Relaxed surfaces of Zn3K4F8H2 (I4/mmm)

Miller indices refer to the conventional cell with roughly a = 4.1 Å, c = 29.2 Å. A slab's termination, or an adsorbate's site, needn't be the most stable one. Unless it was free, the lattice is the bulk crystal's, which may come from another functional.

A (001) slab (8 F, 2 H, 4 K and 3 Zn atoms), relaxed in r2SCAN:
17
Lattice="4.1531 0 0 0 4.1531 0 0 0 26.976" pbc="T T F"
H 0 0 7.782
K 2.077 2.077 7.995
Zn 0 0 9.458
F 2.077 0 9.638
F 0 2.077 9.638
F 0 0 11.495
K 2.077 2.077 11.592
Zn 0 0 13.488
F 2.077 0 13.488
F 0 2.077 13.488
K 2.077 2.077 15.384
F 0 0 15.481
F 2.077 0 17.338
F 0 2.077 17.338
Zn 0 0 17.518
K 2.077 2.077 18.981
H 0 0 19.194
